Relaxed surfaces of Nb5S8 (P312)

Miller indices refer to the conventional cell with roughly a = 5.8 Å, c = 25.4 Å. A slab's termination, or an adsorbate's site, needn't be the most stable one. Unless it was free, the lattice is the bulk crystal's, which may come from another functional.

A (0001) slab (15 Nb and 24 S atoms, net moment 1.2 μB), relaxed in RPBE:
39
Lattice="5.78 0 0 -2.89 5.0056 0 0 0 36.8246" pbc="T T F"
S 1.923 0.007 7.158
S 4.813 1.662 7.158
S 1.934 3.337 7.158
Nb 0 0 8.734
Nb 2.89 1.669 8.735
Nb 0 3.337 8.715
S -0.959 1.676 10.334
S 1.918 3.337 10.334
S -0.96 4.998 10.334
Nb 0 3.337 11.927
S 3.846 0.003 13.587
S 0.97 1.673 13.587
S 3.854 3.329 13.587
Nb 0 0 15.161
Nb 2.89 1.669 15.183
Nb 0 3.337 15.199
S 3.857 0.005 16.772
S 0.966 1.663 16.772
S 3.847 3.337 16.772
Nb 0 0 18.412
S 1.923 0.005 20.053
S 4.814 1.663 20.053
S 1.933 3.337 20.053
Nb 2.89 1.669 21.642
Nb 0 3.337 21.626
Nb 0 0 21.663
S 1.934 0.003 23.237
S 4.81 1.673 23.237
S 1.926 3.329 23.237
Nb 0 3.337 24.898
S 0.959 1.676 26.491
S -1.918 3.337 26.491
S 0.96 4.998 26.491
Nb 0 0 28.09
Nb 2.89 1.669 28.09
Nb 0 3.337 28.11
S 3.857 0.007 29.666
S 0.967 1.662 29.666
S 3.846 3.337 29.666

A (0001) slab with H added as an adsorbate (1 H, 45 Nb and 72 S atoms, net moment 3.2 μB), relaxed in RPBE with the first 60 atoms held:
118
Lattice="0 10.0112 0 -8.67 5.0056 0 0 0 36.8246" pbc="T T F"
S -0.967 1.662 5.908
S -3.846 3.337 5.908
S -6.747 5.012 5.908
S -0.967 5.012 5.908
S -3.857 6.668 5.908
S -6.736 8.343 5.908
S -0.956 8.343 5.908
S -3.857 10.018 5.908
S -6.747 11.673 5.908
Nb 0 0 7.484
Nb -2.89 1.669 7.485
Nb -5.78 3.337 7.465
Nb 0 3.337 7.465
Nb -2.89 5.006 7.484
Nb -5.78 6.674 7.485
Nb 0 6.674 7.485
Nb -2.89 8.343 7.465
Nb -5.78 10.011 7.484
S -0.959 1.676 9.084
S -3.862 3.337 9.084
S -6.74 4.998 9.084
S -0.96 4.998 9.084
S -3.849 6.681 9.084
S -6.752 8.343 9.084
S -0.972 8.343 9.084
S -3.85 10.004 9.084
S -6.739 11.687 9.084
Nb -5.78 3.337 10.677
Nb 0 3.337 10.677
Nb -2.89 8.343 10.677
S -1.926 3.329 12.337
S -4.824 5.009 12.337
S -7.7 6.679 12.337
S -1.92 6.679 12.337
S -4.816 8.335 12.337
S -7.714 10.014 12.337
S -1.934 10.014 12.337
S -4.81 11.685 12.337
S -7.706 13.34 12.337
Nb 0 0 13.911
Nb -2.89 1.669 13.933
Nb -5.78 3.337 13.949
Nb 0 3.337 13.949
Nb -2.89 5.006 13.911
Nb -5.78 6.674 13.933
Nb 0 6.674 13.933
Nb -2.89 8.343 13.949
Nb -5.78 10.011 13.911
S -1.933 3.337 15.522
S -4.813 5.011 15.522
S -7.704 6.668 15.522
S -1.924 6.668 15.522
S -4.823 8.343 15.522
S -7.703 10.017 15.522
S -1.923 10.017 15.522
S -4.814 11.674 15.522
S -7.713 13.349 15.522
Nb 0 0 17.162
Nb -2.89 5.006 17.162
Nb -5.78 10.011 17.162
S -0.967 1.664 18.8
S -3.847 3.336 18.8
S -6.746 5.01 18.8
S -0.966 5.011 18.8
S -3.856 6.67 18.801
S -6.738 8.342 18.8
S -0.96 8.342 18.801
S -3.855 10.015 18.801
S -6.747 11.676 18.8
Nb -5.78 3.337 20.372
Nb 0 3.337 20.373
Nb -2.89 5.007 20.41
Nb -5.78 6.674 20.388
Nb -0.001 6.675 20.389
Nb -2.891 8.343 20.376
Nb -5.78 10.011 20.409
Nb -0.001 10.01 20.41
Nb -2.89 11.678 20.389
S -0.97 1.672 21.983
S -3.85 3.329 21.982
S -6.737 5.009 21.982
S -0.956 5.01 21.984
S -3.862 6.679 21.988
S -6.741 8.335 21.982
S -0.967 8.335 21.987
S -3.849 10.013 21.988
S -6.75 11.683 21.982
Nb -5.776 3.337 23.638
Nb -8.666 8.342 23.64
Nb -2.897 8.342 23.662
S -1.909 3.337 25.235
S -4.806 4.993 25.229
S -7.705 6.676 25.226
S -1.911 6.67 25.229
S -7.704 10.008 25.227
S -1.91 10.015 25.229
S -4.807 11.691 25.229
S -7.695 13.348 25.222
S -4.792 8.343 25.297
Nb -2.877 1.669 26.826
Nb -5.776 3.337 26.847
Nb -8.652 4.998 26.829
Nb -2.877 5.004 26.826
Nb -5.8 6.621 26.824
Nb -8.655 8.342 26.843
Nb -5.8 10.063 26.825
Nb -8.653 11.687 26.828
Nb -2.809 8.342 26.853
S -4.809 8.342 28.336
S -1.921 3.337 28.406
S -4.801 4.999 28.416
S -7.7 6.663 28.416
S -1.894 6.655 28.419
S -7.7 10.021 28.416
S -1.894 10.029 28.419
S -4.801 11.686 28.416
S -7.704 13.348 28.418
H -4.819 8.342 29.698

A (0001) slab with H added as an adsorbate (1 H, 45 Nb and 72 S atoms, net moment 3.2 μB), relaxed in RPBE with the first 60 atoms held:
118
Lattice="0 10.0112 0 -8.67 5.0056 0 0 0 36.8246" pbc="T T F"
S -0.967 1.662 5.908
S -3.846 3.337 5.908
S -6.747 5.012 5.908
S -0.967 5.012 5.908
S -3.857 6.668 5.908
S -6.736 8.343 5.908
S -0.956 8.343 5.908
S -3.857 10.018 5.908
S -6.747 11.673 5.908
Nb 0 0 7.484
Nb -2.89 1.669 7.485
Nb -5.78 3.337 7.465
Nb 0 3.337 7.465
Nb -2.89 5.006 7.484
Nb -5.78 6.674 7.485
Nb 0 6.674 7.485
Nb -2.89 8.343 7.465
Nb -5.78 10.011 7.484
S -0.959 1.676 9.084
S -3.862 3.337 9.084
S -6.74 4.998 9.084
S -0.96 4.998 9.084
S -3.849 6.681 9.084
S -6.752 8.343 9.084
S -0.972 8.343 9.084
S -3.85 10.004 9.084
S -6.739 11.687 9.084
Nb -5.78 3.337 10.677
Nb 0 3.337 10.677
Nb -2.89 8.343 10.677
S -1.926 3.329 12.337
S -4.824 5.009 12.337
S -7.7 6.679 12.337
S -1.92 6.679 12.337
S -4.816 8.335 12.337
S -7.714 10.014 12.337
S -1.934 10.014 12.337
S -4.81 11.685 12.337
S -7.706 13.34 12.337
Nb 0 0 13.911
Nb -2.89 1.669 13.933
Nb -5.78 3.337 13.949
Nb 0 3.337 13.949
Nb -2.89 5.006 13.911
Nb -5.78 6.674 13.933
Nb 0 6.674 13.933
Nb -2.89 8.343 13.949
Nb -5.78 10.011 13.911
S -1.933 3.337 15.522
S -4.813 5.011 15.522
S -7.704 6.668 15.522
S -1.924 6.668 15.522
S -4.823 8.343 15.522
S -7.703 10.017 15.522
S -1.923 10.017 15.522
S -4.814 11.674 15.522
S -7.713 13.349 15.522
Nb 0 0 17.162
Nb -2.89 5.006 17.162
Nb -5.78 10.011 17.162
S -0.966 1.664 18.802
S -3.847 3.336 18.802
S -6.746 5.011 18.802
S -0.964 5.012 18.803
S -3.857 6.669 18.802
S -6.738 8.344 18.803
S -0.957 8.342 18.802
S -3.856 10.017 18.802
S -6.746 11.676 18.803
Nb 0 0 20.412
Nb -2.889 1.669 20.391
Nb -5.779 3.338 20.376
Nb 0 3.337 20.377
Nb -2.889 5.005 20.411
Nb -5.781 6.675 20.39
Nb -2.89 8.343 20.375
Nb -5.78 10.013 20.413
Nb -8.669 11.68 20.393
S -0.97 1.672 21.986
S -3.851 3.33 21.985
S -6.737 5.011 21.985
S -0.955 5.01 21.987
S -3.862 6.675 21.984
S -6.743 8.337 21.987
S -0.964 8.335 21.986
S -3.846 10.014 21.986
S -6.748 11.687 21.989
Nb -5.774 3.348 23.646
Nb -0.002 3.333 23.645
Nb -2.893 8.337 23.642
S -1.934 3.395 25.223
S -4.816 5.006 25.25
S -7.653 6.696 25.223
S -1.925 6.691 25.248
S -4.803 8.353 25.248
S -7.707 10.009 25.247
S -1.936 9.994 25.226
S -4.809 11.695 25.245
S -7.697 13.363 25.245
Nb -2.878 1.681 26.848
H -0.958 1.676 26.803
Nb -8.665 5.022 26.849
Nb -2.889 5.025 26.847
Nb -5.763 6.684 26.847
Nb -5.773 10.025 26.839
Nb -8.661 11.692 26.839
Nb -5.775 3.345 26.862
Nb -2.887 8.347 26.865
Nb -8.663 8.353 26.871
S -1.943 3.375 28.448
S -4.809 5.018 28.422
S -7.665 6.678 28.448
S -1.912 6.681 28.42
S -4.818 8.358 28.42
S -7.697 10.028 28.418
S -4.801 11.684 28.42
S -7.71 13.364 28.42
S -1.932 10.001 28.451

A (0001) slab with Cl added as an adsorbate (1 Cl, 45 Nb and 72 S atoms, net moment 3.1 μB), relaxed in RPBE with the first 60 atoms held:
118
Lattice="0 10.0112 0 -8.67 5.0056 0 0 0 36.8246" pbc="T T F"
S -0.967 1.662 5.908
S -3.846 3.337 5.908
S -6.747 5.012 5.908
S -0.967 5.012 5.908
S -3.857 6.668 5.908
S -6.736 8.343 5.908
S -0.956 8.343 5.908
S -3.857 10.018 5.908
S -6.747 11.673 5.908
Nb 0 0 7.484
Nb -2.89 1.669 7.485
Nb -5.78 3.337 7.465
Nb 0 3.337 7.465
Nb -2.89 5.006 7.484
Nb -5.78 6.674 7.485
Nb 0 6.674 7.485
Nb -2.89 8.343 7.465
Nb -5.78 10.011 7.484
S -0.959 1.676 9.084
S -3.862 3.337 9.084
S -6.74 4.998 9.084
S -0.96 4.998 9.084
S -3.849 6.681 9.084
S -6.752 8.343 9.084
S -0.972 8.343 9.084
S -3.85 10.004 9.084
S -6.739 11.687 9.084
Nb -5.78 3.337 10.677
Nb 0 3.337 10.677
Nb -2.89 8.343 10.677
S -1.926 3.329 12.337
S -4.824 5.009 12.337
S -7.7 6.679 12.337
S -1.92 6.679 12.337
S -4.816 8.335 12.337
S -7.714 10.014 12.337
S -1.934 10.014 12.337
S -4.81 11.685 12.337
S -7.706 13.34 12.337
Nb 0 0 13.911
Nb -2.89 1.669 13.933
Nb -5.78 3.337 13.949
Nb 0 3.337 13.949
Nb -2.89 5.006 13.911
Nb -5.78 6.674 13.933
Nb 0 6.674 13.933
Nb -2.89 8.343 13.949
Nb -5.78 10.011 13.911
S -1.933 3.337 15.522
S -4.813 5.011 15.522
S -7.704 6.668 15.522
S -1.924 6.668 15.522
S -4.823 8.343 15.522
S -7.703 10.017 15.522
S -1.923 10.017 15.522
S -4.814 11.674 15.522
S -7.713 13.349 15.522
Nb 0 0 17.162
Nb -2.89 5.006 17.162
Nb -5.78 10.011 17.162
S -0.966 1.664 18.8
S -3.846 3.336 18.801
S -6.746 5.01 18.8
S -0.965 5.011 18.8
S -3.856 6.671 18.801
S -6.737 8.342 18.8
S -0.959 8.342 18.801
S -3.855 10.015 18.801
S -6.747 11.676 18.8
Nb -2.889 1.667 20.39
Nb -5.779 3.337 20.373
Nb 0.001 3.337 20.373
Nb -2.889 5.007 20.41
Nb -5.779 6.674 20.389
Nb -0.001 6.675 20.39
Nb -2.89 8.343 20.375
Nb -5.779 10.011 20.409
Nb -0.001 10.01 20.41
S -0.969 1.672 21.985
S -3.85 3.329 21.983
S -6.736 5.009 21.983
S -0.956 5.009 21.985
S -3.86 6.679 21.987
S -6.741 8.335 21.983
S -0.965 8.335 21.987
S -3.848 10.013 21.987
S -6.749 11.684 21.984
Nb -5.774 3.337 23.641
Nb -8.664 8.343 23.644
Nb -2.899 8.342 23.661
S -1.908 3.337 25.237
S -4.804 4.993 25.234
S -7.702 6.678 25.23
S -1.913 6.671 25.233
S -7.702 10.007 25.23
S -1.912 10.014 25.233
S -4.805 11.692 25.234
S -7.695 13.348 25.226
S -4.79 8.343 25.273
Nb -2.878 1.669 26.831
Nb -8.651 4.998 26.833
Nb -2.878 5.005 26.831
Nb -5.792 6.637 26.835
Nb -8.653 8.343 26.848
Nb -5.792 10.048 26.835
Nb -8.651 11.688 26.833
Nb -5.776 3.337 26.851
Nb -2.827 8.343 26.862
S -4.812 8.343 28.336
S -1.92 3.337 28.412
S -4.8 4.997 28.417
S -7.704 6.664 28.418
S -1.895 6.654 28.419
S -7.704 10.022 28.418
S -1.895 10.031 28.419
S -4.8 11.688 28.417
S -7.704 13.348 28.425
Cl -4.796 8.342 30.433

A (0001) slab with N added as an adsorbate (1 N, 45 Nb and 72 S atoms, net moment 3.8 μB), relaxed in RPBE with the first 60 atoms held:
118
Lattice="0 10.0112 0 -8.67 5.0056 0 0 0 36.8246" pbc="T T F"
S -0.967 1.662 5.908
S -3.846 3.337 5.908
S -6.747 5.012 5.908
S -0.967 5.012 5.908
S -3.857 6.668 5.908
S -6.736 8.343 5.908
S -0.956 8.343 5.908
S -3.857 10.018 5.908
S -6.747 11.673 5.908
Nb 0 0 7.484
Nb -2.89 1.669 7.485
Nb -5.78 3.337 7.465
Nb 0 3.337 7.465
Nb -2.89 5.006 7.484
Nb -5.78 6.674 7.485
Nb 0 6.674 7.485
Nb -2.89 8.343 7.465
Nb -5.78 10.011 7.484
S -0.959 1.676 9.084
S -3.862 3.337 9.084
S -6.74 4.998 9.084
S -0.96 4.998 9.084
S -3.849 6.681 9.084
S -6.752 8.343 9.084
S -0.972 8.343 9.084
S -3.85 10.004 9.084
S -6.739 11.687 9.084
Nb -5.78 3.337 10.677
Nb 0 3.337 10.677
Nb -2.89 8.343 10.677
S -1.926 3.329 12.337
S -4.824 5.009 12.337
S -7.7 6.679 12.337
S -1.92 6.679 12.337
S -4.816 8.335 12.337
S -7.714 10.014 12.337
S -1.934 10.014 12.337
S -4.81 11.685 12.337
S -7.706 13.34 12.337
Nb 0 0 13.911
Nb -2.89 1.669 13.933
Nb -5.78 3.337 13.949
Nb 0 3.337 13.949
Nb -2.89 5.006 13.911
Nb -5.78 6.674 13.933
Nb 0 6.674 13.933
Nb -2.89 8.343 13.949
Nb -5.78 10.011 13.911
S -1.933 3.337 15.522
S -4.813 5.011 15.522
S -7.704 6.668 15.522
S -1.924 6.668 15.522
S -4.823 8.343 15.522
S -7.703 10.017 15.522
S -1.923 10.017 15.522
S -4.814 11.674 15.522
S -7.713 13.349 15.522
Nb 0 0 17.162
Nb -2.89 5.006 17.162
Nb -5.78 10.011 17.162
S -0.966 1.663 18.802
S -3.846 3.336 18.802
S -6.746 5.009 18.801
S -0.965 5.013 18.802
S -3.856 6.669 18.8
S -6.737 8.342 18.799
S -0.957 8.342 18.804
S -3.856 10.017 18.801
S -6.748 11.676 18.803
Nb 0 -0.001 20.414
Nb -2.889 1.669 20.392
Nb -5.778 3.337 20.375
Nb 0.001 3.337 20.373
Nb -2.889 5.005 20.412
Nb -5.78 6.673 20.388
Nb 0 6.675 20.395
Nb -2.892 8.342 20.374
Nb -5.78 10.013 20.41
S -0.968 1.673 21.986
S -3.851 3.329 21.987
S -6.734 5.008 21.986
S -0.955 5.007 21.987
S -3.863 6.676 21.983
S -6.742 8.334 21.981
S -0.971 8.337 21.989
S -3.849 10.015 21.985
S -6.746 11.687 21.988
Nb -5.774 3.342 23.646
Nb -8.658 8.342 23.638
Nb -2.908 8.338 23.638
S -1.926 3.318 25.236
S -1.894 6.672 25.214
S -7.681 10.003 25.237
S -1.94 10.008 25.241
S -7.686 13.341 25.239
S -4.813 4.994 25.283
S -7.729 6.669 25.26
S -4.809 8.346 25.295
S -4.856 11.682 25.284
Nb -0.003 3.36 26.849
Nb -2.837 5.03 26.823
Nb -0.001 9.972 26.831
Nb -8.655 11.668 26.838
Nb -2.912 11.674 26.848
Nb -5.791 6.66 26.857
Nb -2.834 8.302 26.852
Nb -5.82 10.005 26.88
Nb -5.82 13.354 26.895
S -1.936 3.34 28.412
S -7.868 6.658 28.391
S -1.864 6.659 28.434
S -1.928 10.002 28.417
S -4.824 11.673 28.436
S -4.667 5.103 28.514
S -4.694 8.235 28.512
S -7.72 10.009 28.455
S -7.731 13.342 28.452
N -5.428 6.657 29.019

A (0001) slab with N added as an adsorbate (1 N, 45 Nb and 72 S atoms, net moment 3.9 μB), relaxed in RPBE with the first 60 atoms held:
118
Lattice="0 10.0112 0 -8.67 5.0056 0 0 0 36.8246" pbc="T T F"
S -0.967 1.662 5.908
S -3.846 3.337 5.908
S -6.747 5.012 5.908
S -0.967 5.012 5.908
S -3.857 6.668 5.908
S -6.736 8.343 5.908
S -0.956 8.343 5.908
S -3.857 10.018 5.908
S -6.747 11.673 5.908
Nb 0 0 7.484
Nb -2.89 1.669 7.485
Nb -5.78 3.337 7.465
Nb 0 3.337 7.465
Nb -2.89 5.006 7.484
Nb -5.78 6.674 7.485
Nb 0 6.674 7.485
Nb -2.89 8.343 7.465
Nb -5.78 10.011 7.484
S -0.959 1.676 9.084
S -3.862 3.337 9.084
S -6.74 4.998 9.084
S -0.96 4.998 9.084
S -3.849 6.681 9.084
S -6.752 8.343 9.084
S -0.972 8.343 9.084
S -3.85 10.004 9.084
S -6.739 11.687 9.084
Nb -5.78 3.337 10.677
Nb 0 3.337 10.677
Nb -2.89 8.343 10.677
S -1.926 3.329 12.337
S -4.824 5.009 12.337
S -7.7 6.679 12.337
S -1.92 6.679 12.337
S -4.816 8.335 12.337
S -7.714 10.014 12.337
S -1.934 10.014 12.337
S -4.81 11.685 12.337
S -7.706 13.34 12.337
Nb 0 0 13.911
Nb -2.89 1.669 13.933
Nb -5.78 3.337 13.949
Nb 0 3.337 13.949
Nb -2.89 5.006 13.911
Nb -5.78 6.674 13.933
Nb 0 6.674 13.933
Nb -2.89 8.343 13.949
Nb -5.78 10.011 13.911
S -1.933 3.337 15.522
S -4.813 5.011 15.522
S -7.704 6.668 15.522
S -1.924 6.668 15.522
S -4.823 8.343 15.522
S -7.703 10.017 15.522
S -1.923 10.017 15.522
S -4.814 11.674 15.522
S -7.713 13.349 15.522
Nb 0 0 17.162
Nb -2.89 5.006 17.162
Nb -5.78 10.011 17.162
S -0.967 1.664 18.802
S -3.847 3.337 18.803
S -6.746 5.011 18.802
S -0.966 5.011 18.803
S -3.857 6.669 18.803
S -6.737 8.341 18.801
S -0.957 8.342 18.802
S -3.855 10.018 18.801
S -6.748 11.675 18.801
Nb 0 0 20.412
Nb -2.89 1.669 20.392
Nb -5.781 3.337 20.374
Nb 0.001 3.337 20.374
Nb -2.89 5.006 20.414
Nb -5.78 6.674 20.392
Nb 0 6.674 20.392
Nb -2.89 8.343 20.374
Nb -5.78 10.011 20.41
S -0.968 1.673 21.986
S -3.857 3.329 21.987
S -6.737 5.008 21.986
S -0.955 5.007 21.987
S -3.859 6.681 21.987
S -6.743 8.337 21.985
S -0.965 8.336 21.986
S -3.848 10.015 21.985
S -6.749 11.683 21.985
Nb -5.781 3.337 23.639
Nb 0 3.336 23.639
Nb -2.89 8.343 23.639
S -1.926 3.342 25.239
S -4.813 5.003 25.239
S -1.931 6.672 25.239
S -7.687 6.698 25.264
S -4.806 8.342 25.269
S -7.713 10.003 25.269
S -1.957 10.017 25.264
S -4.821 11.689 25.269
S -7.696 13.319 25.264
Nb 0 0 26.796
Nb -2.89 5.006 26.849
Nb -2.878 1.711 26.853
Nb -0.041 3.342 26.873
Nb -5.755 3.371 26.873
Nb -5.749 6.642 26.853
Nb -0.043 6.663 26.853
Nb -2.873 8.304 26.873
Nb -5.78 10.011 26.862
S -4.814 8.333 28.432
S -7.716 10.014 28.432
S -4.81 11.687 28.432
S -1.945 3.357 28.457
S -4.79 5.012 28.457
S -1.935 6.648 28.457
S -7.682 6.689 28.461
S -1.952 10.025 28.461
S -7.706 13.319 28.461
N 0 0 28.934

A (0001) slab with N added as an adsorbate (1 N, 45 Nb and 72 S atoms, net moment 1.7 μB), relaxed in RPBE with the first 60 atoms held:
118
Lattice="0 10.0112 0 -8.67 5.0056 0 0 0 36.8246" pbc="T T F"
S -0.967 1.662 5.908
S -3.846 3.337 5.908
S -6.747 5.012 5.908
S -0.967 5.012 5.908
S -3.857 6.668 5.908
S -6.736 8.343 5.908
S -0.956 8.343 5.908
S -3.857 10.018 5.908
S -6.747 11.673 5.908
Nb 0 0 7.484
Nb -2.89 1.669 7.485
Nb -5.78 3.337 7.465
Nb 0 3.337 7.465
Nb -2.89 5.006 7.484
Nb -5.78 6.674 7.485
Nb 0 6.674 7.485
Nb -2.89 8.343 7.465
Nb -5.78 10.011 7.484
S -0.959 1.676 9.084
S -3.862 3.337 9.084
S -6.74 4.998 9.084
S -0.96 4.998 9.084
S -3.849 6.681 9.084
S -6.752 8.343 9.084
S -0.972 8.343 9.084
S -3.85 10.004 9.084
S -6.739 11.687 9.084
Nb -5.78 3.337 10.677
Nb 0 3.337 10.677
Nb -2.89 8.343 10.677
S -1.926 3.329 12.337
S -4.824 5.009 12.337
S -7.7 6.679 12.337
S -1.92 6.679 12.337
S -4.816 8.335 12.337
S -7.714 10.014 12.337
S -1.934 10.014 12.337
S -4.81 11.685 12.337
S -7.706 13.34 12.337
Nb 0 0 13.911
Nb -2.89 1.669 13.933
Nb -5.78 3.337 13.949
Nb 0 3.337 13.949
Nb -2.89 5.006 13.911
Nb -5.78 6.674 13.933
Nb 0 6.674 13.933
Nb -2.89 8.343 13.949
Nb -5.78 10.011 13.911
S -1.933 3.337 15.522
S -4.813 5.011 15.522
S -7.704 6.668 15.522
S -1.924 6.668 15.522
S -4.823 8.343 15.522
S -7.703 10.017 15.522
S -1.923 10.017 15.522
S -4.814 11.674 15.522
S -7.713 13.349 15.522
Nb 0 0 17.162
Nb -2.89 5.006 17.162
Nb -5.78 10.011 17.162
S -0.966 1.663 18.802
S -3.846 3.336 18.802
S -6.746 5.01 18.802
S -0.965 5.011 18.802
S -3.856 6.67 18.802
S -6.737 8.342 18.801
S -0.959 8.342 18.803
S -3.855 10.015 18.802
S -6.747 11.676 18.801
Nb -5.779 3.337 20.374
Nb -2.889 5.008 20.411
Nb -5.779 6.673 20.39
Nb -0.001 6.675 20.392
Nb -8.669 8.343 20.375
Nb -2.891 8.343 20.377
Nb -5.779 10.012 20.411
Nb -0.001 10.01 20.413
Nb -2.889 11.677 20.391
S -0.969 1.672 21.986
S -3.849 3.329 21.982
S -6.736 5.009 21.985
S -0.956 5.01 21.986
S -3.861 6.679 21.989
S -6.74 8.335 21.983
S -0.968 8.335 21.991
S -3.848 10.013 21.989
S -6.749 11.684 21.985
Nb -5.768 3.337 23.639
Nb -8.66 8.342 23.641
Nb -2.898 8.342 23.662
S -1.905 3.337 25.245
S -4.805 4.996 25.226
S -7.699 6.676 25.228
S -1.909 6.674 25.234
S -7.698 10.008 25.228
S -1.908 10.01 25.234
S -4.805 11.687 25.226
S -7.692 13.348 25.223
S -4.792 8.342 25.318
Nb -2.876 1.663 26.833
Nb -5.773 3.337 26.847
Nb -8.648 4.995 26.834
Nb -2.876 5.01 26.833
Nb -5.794 6.621 26.834
Nb -8.645 8.342 26.848
Nb -5.794 10.063 26.834
Nb -8.648 11.689 26.833
Nb -2.81 8.342 26.866
S -1.915 3.337 28.404
S -4.798 4.995 28.414
S -7.696 6.662 28.416
S -1.889 6.654 28.42
S -4.795 8.342 28.42
S -7.697 10.023 28.416
S -1.889 10.03 28.42
S -4.797 11.689 28.414
S -7.697 13.348 28.418
N -4.823 8.341 29.988

A (0001) slab with N added as an adsorbate (1 N, 45 Nb and 72 S atoms, net moment 3.2 μB), relaxed in RPBE with the first 60 atoms held:
118
Lattice="0 10.0112 0 -8.67 5.0056 0 0 0 36.8246" pbc="T T F"
S -0.967 1.662 5.908
S -3.846 3.337 5.908
S -6.747 5.012 5.908
S -0.967 5.012 5.908
S -3.857 6.668 5.908
S -6.736 8.343 5.908
S -0.956 8.343 5.908
S -3.857 10.018 5.908
S -6.747 11.673 5.908
Nb 0 0 7.484
Nb -2.89 1.669 7.485
Nb -5.78 3.337 7.465
Nb 0 3.337 7.465
Nb -2.89 5.006 7.484
Nb -5.78 6.674 7.485
Nb 0 6.674 7.485
Nb -2.89 8.343 7.465
Nb -5.78 10.011 7.484
S -0.959 1.676 9.084
S -3.862 3.337 9.084
S -6.74 4.998 9.084
S -0.96 4.998 9.084
S -3.849 6.681 9.084
S -6.752 8.343 9.084
S -0.972 8.343 9.084
S -3.85 10.004 9.084
S -6.739 11.687 9.084
Nb -5.78 3.337 10.677
Nb 0 3.337 10.677
Nb -2.89 8.343 10.677
S -1.926 3.329 12.337
S -4.824 5.009 12.337
S -7.7 6.679 12.337
S -1.92 6.679 12.337
S -4.816 8.335 12.337
S -7.714 10.014 12.337
S -1.934 10.014 12.337
S -4.81 11.685 12.337
S -7.706 13.34 12.337
Nb 0 0 13.911
Nb -2.89 1.669 13.933
Nb -5.78 3.337 13.949
Nb 0 3.337 13.949
Nb -2.89 5.006 13.911
Nb -5.78 6.674 13.933
Nb 0 6.674 13.933
Nb -2.89 8.343 13.949
Nb -5.78 10.011 13.911
S -1.933 3.337 15.522
S -4.813 5.011 15.522
S -7.704 6.668 15.522
S -1.924 6.668 15.522
S -4.823 8.343 15.522
S -7.703 10.017 15.522
S -1.923 10.017 15.522
S -4.814 11.674 15.522
S -7.713 13.349 15.522
Nb 0 0 17.162
Nb -2.89 5.006 17.162
Nb -5.78 10.011 17.162
S -0.967 1.663 18.807
S -3.847 3.331 18.802
S -6.749 5.009 18.804
S -0.963 5.011 18.799
S -3.86 6.668 18.797
S -6.737 8.346 18.804
S -0.958 8.344 18.802
S -3.855 10.017 18.805
S -6.743 11.677 18.803
Nb -2.888 1.667 20.397
Nb -5.779 3.339 20.377
Nb 0 3.339 20.377
Nb -2.891 5.003 20.405
Nb -5.783 6.673 20.387
Nb -2.892 8.339 20.372
Nb -5.777 10.015 20.415
Nb -0.002 10.011 20.418
Nb -8.669 11.682 20.388
S -0.965 1.68 21.995
S -3.852 3.332 21.989
S -6.737 5.009 21.988
S -0.958 5.015 21.98
S -3.866 6.667 21.976
S -6.74 8.337 21.986
S -0.969 8.326 21.984
S -3.842 10.003 21.99
S -6.754 11.694 21.988
Nb -2.896 8.295 23.642
Nb -8.663 8.372 23.646
Nb -5.748 3.348 23.67
S -4.869 5.054 25.244
S -7.706 6.716 25.243
S -1.91 9.985 25.173
S -7.704 10.05 25.237
S -4.864 11.662 25.153
S -7.792 13.361 25.152
S -1.873 3.361 25.253
S -2.016 6.607 25.299
S -4.806 8.388 25.256
Nb -0.014 0.01 26.804
Nb -0.03 6.706 26.814
Nb -2.877 8.362 26.85
Nb -5.764 10.088 26.808
Nb -2.747 11.587 26.827
Nb -5.983 13.422 26.846
Nb -5.791 6.754 26.863
Nb -8.613 8.392 26.88
Nb -2.939 4.932 27.019
N -4.054 3.035 27.295
S -7.724 6.675 28.413
S -1.949 6.66 28.449
S -4.806 8.446 28.414
S -1.885 9.994 28.447
S -7.649 10.101 28.41
S -7.809 13.376 28.439
S -1.711 3.32 28.536
S -4.985 5.199 28.52
S -4.71 11.877 28.462

A (0001) slab with H added as an adsorbate (1 H, 15 Nb and 24 S atoms, net moment 1.2 μB), relaxed in RPBE with the first 30 atoms held:
40
Lattice="5.78 0 0 -2.89 5.0056 0 0 0 36.8246" pbc="T T F"
S 1.923 0.007 5.908
S 4.813 1.662 5.908
S 1.934 3.337 5.908
Nb 0 0 7.484
Nb 2.89 1.669 7.485
Nb 0 3.337 7.465
S -0.959 1.676 9.084
S 1.918 3.337 9.084
S -0.96 4.998 9.084
Nb 0 3.337 10.677
S 3.846 0.003 12.337
S 0.97 1.673 12.337
S 3.854 3.329 12.337
Nb 0 0 13.911
Nb 2.89 1.669 13.933
Nb 0 3.337 13.949
S 3.857 0.005 15.522
S 0.966 1.663 15.522
S 3.847 3.337 15.522
Nb 0 0 17.162
S 1.923 0.005 18.803
S 4.814 1.663 18.803
S 1.933 3.337 18.803
Nb 0 0 20.413
Nb 2.89 1.669 20.392
Nb 0 3.337 20.376
S 1.934 0.003 21.987
S 4.81 1.673 21.987
S 1.926 3.329 21.987
Nb 0 3.337 23.648
S 3.89 0.003 25.219
S 1 1.665 25.219
S -1.888 3.337 25.29
Nb 0.01 0.049 26.824
Nb 2.9 1.62 26.825
Nb 0.099 3.337 26.847
S -1.895 3.338 28.33
S 3.9 0.009 28.434
S 1.009 1.659 28.434
H -1.864 3.337 29.691

A (0001) slab with H added as an adsorbate (1 H, 15 Nb and 24 S atoms, net moment 1.3 μB), relaxed in RPBE with the first 30 atoms held:
40
Lattice="5.78 0 0 -2.89 5.0056 0 0 0 36.8246" pbc="T T F"
S 1.923 0.007 5.908
S 4.813 1.662 5.908
S 1.934 3.337 5.908
Nb 0 0 7.484
Nb 2.89 1.669 7.485
Nb 0 3.337 7.465
S -0.959 1.676 9.084
S 1.918 3.337 9.084
S -0.96 4.998 9.084
Nb 0 3.337 10.677
S 3.846 0.003 12.337
S 0.97 1.673 12.337
S 3.854 3.329 12.337
Nb 0 0 13.911
Nb 2.89 1.669 13.933
Nb 0 3.337 13.949
S 3.857 0.005 15.522
S 0.966 1.663 15.522
S 3.847 3.337 15.522
Nb 0 0 17.162
S 1.923 0.005 18.803
S 4.814 1.663 18.803
S 1.933 3.337 18.803
Nb 0 0 20.413
Nb 2.89 1.669 20.392
Nb 0 3.337 20.376
S 1.934 0.003 21.987
S 4.81 1.673 21.987
S 1.926 3.329 21.987
Nb 0 3.337 23.648
S 1.023 1.7 25.248
S -1.929 3.405 25.248
S 0.961 5.001 25.252
H -0.95 1.691 26.829
Nb 0.012 0.033 26.869
Nb 2.912 1.695 26.868
Nb 0.014 3.362 26.89
S 3.855 0.003 28.477
S 1.017 1.689 28.472
S -1.936 3.394 28.472
